Relaxed structures from a DFT study of the ligand transfer F* + SiHCl(CH3)2 → Cl* + SiHF(CH3)2, which hands Cl to a top Hf atom (originally bonded to 6 F) on HfF4(100)

They can include metastable forms and reference structures, such as a clean host or a free molecule. Learned potentials proposed many of the starting structures, and made any amorphous part.

A slab (C2ClF128H7Hf32Si), relaxed in r2SCAN+rVV10 with the first 54 atoms held:
171
Lattice="12.5099 0 0 -3.1301 12.1119 0 0 0 30" pbc="T T F"
F 6.862 3.337 6
F -0.847 4.198 6.009
F -0.958 9.393 6
F 3.844 10.254 6.009
F 12.185 1.041 6.611
F 3.534 3.062 6.595
F 4.365 7.097 6.611
F 8.224 9.118 6.595
F 9.27 5.714 6.898
F 1.45 11.769 6.898
F 7.005 0.626 7.086
F -0.815 6.682 7.086
F 9.272 3.13 7.294
F 1.452 9.186 7.294
Hf 7.364 2.529 7.61
Hf 10.753 4.718 7.566
Hf -0.456 8.585 7.61
Hf 2.933 10.774 7.566
F 1.586 2.205 8.095
F 6.276 8.261 8.095
F 4.196 5.037 8.199
F 8.885 11.093 8.199
F 5.468 2.561 8.308
F 10.158 8.617 8.308
F 11.482 2.902 8.389
F 3.661 8.958 8.389
Hf -0.117 1.059 8.47
Hf 3.429 3.119 8.461
Hf 4.573 7.115 8.47
Hf 8.118 9.175 8.461
F 7.421 4.031 8.985
F -0.319 5.206 9.028
F -0.399 10.087 8.985
F 4.371 11.262 9.028
F 1.973 4.347 9.243
F 6.662 10.404 9.243
F 10.512 0.708 9.254
F 3.602 1.217 9.28
F 8.157 1.512 9.276
F 6.129 6.044 9.302
F 2.691 6.764 9.254
F 8.292 7.274 9.28
F 0.337 7.568 9.277
F -1.691 12.1 9.302
F 9.638 5.04 9.384
F 1.818 11.096 9.384
F 0.243 1.979 10.409
F 4.248 3.604 10.396
Hf 7.881 5.522 10.368
Hf 1.084 5.927 10.354
F 4.932 8.034 10.409
F 8.938 9.661 10.396
Hf 0.06 11.578 10.368
Hf 5.774 11.983 10.354
F 7.163 0.309 11.431
F 6.287 4.599 11.407
F 2.778 5.4 11.416
F -0.669 6.361 11.402
F -1.536 10.659 11.413
F 7.468 11.458 11.412
F 4.667 0.397 11.5
F 2.291 0.926 11.516
F 9.435 1.51 11.524
F 8.668 3.908 11.459
F 0.607 4.203 11.45
F 9.353 6.44 11.508
F 6.979 6.98 11.52
F 1.619 7.564 11.522
F 0.837 9.971 11.466
F 5.301 10.259 11.452
F 0.005 0.39 12.343
Hf 0.917 2.275 12.333
Hf 4.387 4.431 12.311
F 4.689 6.451 12.343
Hf 5.603 8.328 12.333
Hf 9.072 10.484 12.311
F 2.787 3.086 12.365
F 7.47 9.142 12.37
F 5.168 2.575 12.739
F 11.425 2.563 12.724
F 3.602 8.634 12.706
F 9.858 8.627 12.728
Hf 5.95 0.714 13.121
F 7.552 2.061 13.132
Hf 9.431 2.867 13.128
F 10.353 4.75 13.081
Hf 10.661 6.767 13.105
F -0.267 8.125 13.075
Hf 1.61 8.925 13.13
F 2.501 10.811 13.066
F 0.903 3.623 13.929
F 5.707 4.778 13.907
F -0.197 5.793 13.931
F 5.571 9.672 13.935
F -2.128 10.816 13.921
F 4.006 0.509 13.982
F 9.716 0.969 14.029
F 1.614 1.225 14.024
F 8.101 4.216 13.972
F 3.182 4.913 13.976
F 8.728 6.601 13.995
F 1.922 7.051 14.039
F 6.301 7.281 14.034
F 0.256 10.221 14.038
F 7.855 10.976 13.97
F 4.437 11.819 13.975
F -1.713 7.507 15.032
F 2.373 9.273 15.048
F 6.042 1.439 15.054
F 10.168 3.181 15.057
Hf 1.44 5.27 15.086
Hf 7.177 5.694 15.078
Hf 6.101 11.317 15.079
Hf -0.677 11.742 15.087
F 7.035 9.714 16.006
F 0.673 0.015 16.119
F 2.304 3.661 16.052
F 6.767 3.875 16.102
F -0.184 4.421 16.136
F 8.295 0.766 16.157
F 8.925 5.203 16.176
F 5.394 5.971 16.154
F 0.507 6.824 16.177
F -1.125 9.991 16.201
F 4.54 10.427 16.22
F 1.063 11.264 16.198
F 2.839 1.174 16.409
F 2.802 6.063 16.444
F 7.519 7.203 16.419
F 7.444 12.105 16.468
Hf 6.866 2.008 16.985
Hf 10.46 4.107 16.984
Hf -0.945 8.064 16.968
F 9.546 8.433 17.05
Hf 2.617 10.166 16.991
F 11.502 2.277 17.174
F 4.875 2.479 17.161
F 3.472 8.274 17.227
F 6.172 0.07 17.306
F 8.778 2.902 17.266
F 10.893 6.118 17.342
F 0.917 8.985 17.261
Hf 12.022 0.428 17.838
Hf 4.286 6.497 17.829
Hf 7.641 8.831 17.834
Hf 2.845 2.668 17.879
F 5.777 7.89 18.043
F 3.787 4.522 18.15
F 9.012 10.554 18.105
F 1.299 1.14 18.376
F 1.35 3.692 18.491
F 6.584 10.269 18.542
Cl 6.506 5.232 18.824
F -1.014 8.235 18.837
F 6.914 2.064 18.868
F 10.49 4.056 18.862
F 2.658 10.154 18.866
F 8.188 7.939 19.411
F 11.166 0.701 19.482
F 3.584 2.026 19.494
F 3.694 6.756 19.597
H 8.548 3.813 20.934
H 9.005 5.525 20.922
Si 6.568 5.261 20.991
H 5.452 3.077 21.086
H 4.278 4.398 21.211
C 8.314 4.796 21.347
H 6.24 6.666 21.301
C 5.271 4.064 21.516
H 8.474 4.76 22.427
H 5.276 3.972 22.606

A slab (C2ClF128H7Hf32Si), relaxed in r2SCAN+rVV10 with the first 54 atoms held:
171
Lattice="12.5099 0 0 -3.1301 12.1119 0 0 0 30" pbc="T T F"
F 6.862 3.337 6
F -0.847 4.198 6.009
F -0.958 9.393 6
F 3.844 10.254 6.009
F 12.185 1.041 6.611
F 3.534 3.062 6.595
F 4.365 7.097 6.611
F 8.224 9.118 6.595
F 9.27 5.714 6.898
F 1.45 11.769 6.898
F 7.005 0.626 7.086
F -0.815 6.682 7.086
F 9.272 3.13 7.294
F 1.452 9.186 7.294
Hf 7.364 2.529 7.61
Hf 10.753 4.718 7.566
Hf -0.456 8.585 7.61
Hf 2.933 10.774 7.566
F 1.586 2.205 8.095
F 6.276 8.261 8.095
F 4.196 5.037 8.199
F 8.885 11.093 8.199
F 5.468 2.561 8.308
F 10.158 8.617 8.308
F 11.482 2.902 8.389
F 3.661 8.958 8.389
Hf -0.117 1.059 8.47
Hf 3.429 3.119 8.461
Hf 4.573 7.115 8.47
Hf 8.118 9.175 8.461
F 7.421 4.031 8.985
F -0.319 5.206 9.028
F -0.399 10.087 8.985
F 4.371 11.262 9.028
F 1.973 4.347 9.243
F 6.662 10.404 9.243
F 10.512 0.708 9.254
F 3.602 1.217 9.28
F 8.157 1.512 9.276
F 6.129 6.044 9.302
F 2.691 6.764 9.254
F 8.292 7.274 9.28
F 0.337 7.568 9.277
F -1.691 12.1 9.302
F 9.638 5.04 9.384
F 1.818 11.096 9.384
F 0.243 1.979 10.409
F 4.248 3.604 10.396
Hf 7.881 5.522 10.368
Hf 1.084 5.927 10.354
F 4.932 8.034 10.409
F 8.938 9.661 10.396
Hf 0.06 11.578 10.368
Hf 5.774 11.983 10.354
F 7.164 0.312 11.431
F 6.288 4.599 11.408
F 2.779 5.4 11.415
F -0.669 6.36 11.403
F -1.536 10.659 11.412
F 7.468 11.458 11.412
F 4.667 0.398 11.499
F 2.291 0.926 11.516
F 9.434 1.511 11.523
F 8.67 3.908 11.458
F 0.608 4.203 11.451
F 9.352 6.438 11.51
F 6.979 6.98 11.521
F 1.619 7.563 11.522
F 0.836 9.971 11.465
F 5.3 10.259 11.452
F 0.005 0.39 12.343
Hf 0.917 2.274 12.334
Hf 4.387 4.431 12.311
F 4.69 6.451 12.342
Hf 5.603 8.328 12.333
Hf 9.073 10.484 12.311
F 2.787 3.086 12.365
F 7.47 9.142 12.37
F 5.169 2.575 12.741
F 11.425 2.563 12.725
F 3.602 8.633 12.705
F 9.858 8.627 12.728
Hf 5.95 0.713 13.121
F 7.552 2.062 13.137
Hf 9.43 2.867 13.128
F 10.353 4.75 13.086
Hf 10.661 6.767 13.106
F -0.267 8.126 13.073
Hf 1.611 8.925 13.129
F 2.501 10.811 13.061
F 0.902 3.622 13.929
F 5.704 4.779 13.91
F -0.196 5.794 13.929
F 5.572 9.673 13.934
F -2.125 10.816 13.921
F 4.005 0.507 13.98
F 9.718 0.967 14.024
F 1.615 1.224 14.025
F 8.1 4.223 13.965
F 3.18 4.916 13.973
F 8.728 6.605 14
F 1.921 7.054 14.044
F 6.299 7.281 14.037
F 0.257 10.219 14.041
F 7.857 10.976 13.968
F 4.437 11.819 13.974
F -1.711 7.508 15.033
F 2.379 9.279 15.042
F 6.037 1.434 15.056
F 10.157 3.178 15.059
Hf 1.44 5.268 15.085
Hf 7.177 5.694 15.079
Hf 6.103 11.319 15.076
Hf -0.676 11.742 15.09
F 2.308 3.662 16.049
F 7.041 9.714 15.998
F 0.674 0.013 16.119
F 6.771 3.869 16.095
F -0.189 4.417 16.13
F 8.296 0.772 16.152
F 8.922 5.203 16.178
F 5.4 5.964 16.168
F 0.507 6.817 16.181
F -1.125 9.988 16.205
F 4.546 10.432 16.217
F 1.063 11.263 16.201
F 2.839 1.174 16.411
F 2.804 6.06 16.445
F 7.517 7.202 16.427
F 7.446 12.107 16.462
Hf 6.865 2.007 16.984
Hf 10.458 4.106 16.985
Hf -0.942 8.062 16.97
Hf 2.624 10.164 16.985
F 9.548 8.425 17.064
F 11.5 2.276 17.175
F 4.875 2.481 17.165
F 3.492 8.274 17.197
F 6.173 0.067 17.307
F 8.776 2.903 17.276
F 10.893 6.116 17.342
F 0.926 8.98 17.254
Hf 12.02 0.428 17.837
Hf 4.278 6.495 17.832
Hf 7.636 8.835 17.832
Hf 2.842 2.668 17.882
F 5.78 7.875 18.066
F 9.006 10.553 18.099
F 3.783 4.525 18.16
F 1.296 1.138 18.378
F 1.337 3.691 18.473
F 6.567 10.278 18.514
F -0.996 8.23 18.839
F 6.915 2.054 18.867
F 10.494 4.056 18.864
Cl 6.507 5.228 18.861
F 2.681 10.132 18.859
F 8.181 7.991 19.437
F 11.16 0.691 19.48
F 3.569 2.029 19.499
F 3.63 6.789 19.576
H 8.295 3.19 20.703
Si 6.467 4.809 20.99
H 5.357 3.841 21.099
H 8.919 4.812 21.052
C 8.136 4.092 21.295
H 5.158 6.826 21.526
H 6.904 7.152 21.555
C 6.132 6.425 21.811
H 8.228 3.83 22.353
H 6.135 6.283 22.895

A slab (C2ClF128H7Hf32Si), relaxed in r2SCAN+rVV10 with the first 54 atoms held:
171
Lattice="12.5099 0 0 -3.1301 12.1119 0 0 0 30" pbc="T T F"
F 6.862 3.337 6
F -0.847 4.198 6.009
F -0.958 9.393 6
F 3.844 10.254 6.009
F 12.185 1.041 6.611
F 3.534 3.062 6.595
F 4.365 7.097 6.611
F 8.224 9.118 6.595
F 9.27 5.714 6.898
F 1.45 11.769 6.898
F 7.005 0.626 7.086
F -0.815 6.682 7.086
F 9.272 3.13 7.294
F 1.452 9.186 7.294
Hf 7.364 2.529 7.61
Hf 10.753 4.718 7.566
Hf -0.456 8.585 7.61
Hf 2.933 10.774 7.566
F 1.586 2.205 8.095
F 6.276 8.261 8.095
F 4.196 5.037 8.199
F 8.885 11.093 8.199
F 5.468 2.561 8.308
F 10.158 8.617 8.308
F 11.482 2.902 8.389
F 3.661 8.958 8.389
Hf -0.117 1.059 8.47
Hf 3.429 3.119 8.461
Hf 4.573 7.115 8.47
Hf 8.118 9.175 8.461
F 7.421 4.031 8.985
F -0.319 5.206 9.028
F -0.399 10.087 8.985
F 4.371 11.262 9.028
F 1.973 4.347 9.243
F 6.662 10.404 9.243
F 10.512 0.708 9.254
F 3.602 1.217 9.28
F 8.157 1.512 9.276
F 6.129 6.044 9.302
F 2.691 6.764 9.254
F 8.292 7.274 9.28
F 0.337 7.568 9.277
F -1.691 12.1 9.302
F 9.638 5.04 9.384
F 1.818 11.096 9.384
F 0.243 1.979 10.409
F 4.248 3.604 10.396
Hf 7.881 5.522 10.368
Hf 1.084 5.927 10.354
F 4.932 8.034 10.409
F 8.938 9.661 10.396
Hf 0.06 11.578 10.368
Hf 5.774 11.983 10.354
F 7.152 0.318 11.406
F 6.286 4.602 11.419
F 2.78 5.401 11.412
F -0.665 6.355 11.416
F -1.533 10.651 11.41
F 7.471 11.458 11.412
F 4.666 0.398 11.496
F 2.287 0.918 11.521
F 9.429 1.51 11.527
F 8.66 3.913 11.465
F 0.613 4.202 11.453
F 9.349 6.445 11.513
F 6.978 6.979 11.521
F 1.622 7.57 11.508
F 0.842 9.973 11.461
F 5.3 10.261 11.452
F 0.005 0.391 12.346
Hf 0.914 2.273 12.337
Hf 4.383 4.428 12.313
F 4.692 6.446 12.346
Hf 5.605 8.324 12.334
Hf 9.08 10.484 12.306
F 2.784 3.079 12.356
F 7.473 9.141 12.366
F 5.169 2.574 12.742
F 11.421 2.575 12.711
F 3.605 8.631 12.702
F 9.852 8.627 12.741
Hf 5.959 0.71 13.104
F 7.551 2.07 13.119
Hf 9.428 2.878 13.132
F 10.337 4.754 13.075
Hf 10.65 6.768 13.121
F -0.269 8.121 13.073
Hf 1.61 8.919 13.118
F 2.51 10.811 13.069
F 0.896 3.617 13.936
F 5.684 4.771 13.942
F 5.591 9.667 13.929
F -2.115 10.819 13.921
F 4.486 11.832 13.905
F 4.012 0.515 13.972
F 9.751 0.992 14.023
F 1.615 1.222 14.034
F 8.086 4.202 14.021
F 3.169 4.898 13.962
F -0.222 5.784 13.957
F 8.719 6.582 14.022
F 1.906 7.035 14.014
F 6.284 7.268 14.048
F 0.262 10.223 14.021
F 7.876 10.98 13.961
F 6.06 1.411 15.044
F -1.711 7.521 15.042
F 2.372 9.254 15.023
Hf 6.126 11.329 15.049
F 10.182 3.212 15.058
Hf 1.44 5.268 15.088
Hf 7.137 5.689 15.116
Hf -0.655 11.739 15.085
F 7.055 9.737 16.004
F 8.315 0.782 16.109
F 2.313 3.65 16.056
F 4.556 10.489 16.143
F -2.437 12.097 16.142
F 6.749 3.876 16.167
F -0.171 4.422 16.168
F 8.889 5.213 16.228
F 0.525 6.823 16.182
F -1.081 9.99 16.208
F 1.104 11.257 16.174
F 5.412 5.966 16.277
F 2.848 1.159 16.419
F 2.852 6.044 16.375
F 7.52 7.237 16.41
F 10.581 0.022 16.454
Hf 6.888 1.98 16.962
Hf 10.453 4.126 16.987
Hf -0.921 8.07 16.981
F 3.718 8.322 17.013
Hf 2.668 10.137 16.953
F 4.892 2.416 17.147
F 9.565 8.463 17.07
F 11.495 2.298 17.188
F 6.204 0.039 17.317
F 8.793 2.887 17.251
F 10.894 6.133 17.343
F 0.976 8.971 17.254
Hf 12.026 0.45 17.823
Hf 7.617 8.807 17.828
Hf 2.894 2.681 17.869
Hf 4.16 6.533 17.913
F 3.989 4.505 18.131
F 8.901 10.572 18.114
F 5.865 7.636 18.22
F 1.282 1.232 18.356
F 1.5 3.802 18.53
F 6.427 10.15 18.5
F 6.945 2.036 18.844
F -0.979 8.267 18.845
F 2.824 10.033 18.82
F 10.45 4.078 18.868
F 2.633 6.921 18.942
H 7.004 4.728 19.089
F 8.268 8.021 19.422
F 11.168 0.703 19.471
F 3.607 1.993 19.48
Si 6.698 4.807 20.542
Cl 4.96 6.094 20.493
H 5.291 2.783 20.775
H 8.236 6.651 21.133
C 6.095 3.259 21.333
H 6.92 2.549 21.41
H 8.924 5.053 21.44
C 8.013 5.656 21.509
H 5.741 3.492 22.34
H 7.729 5.719 22.561
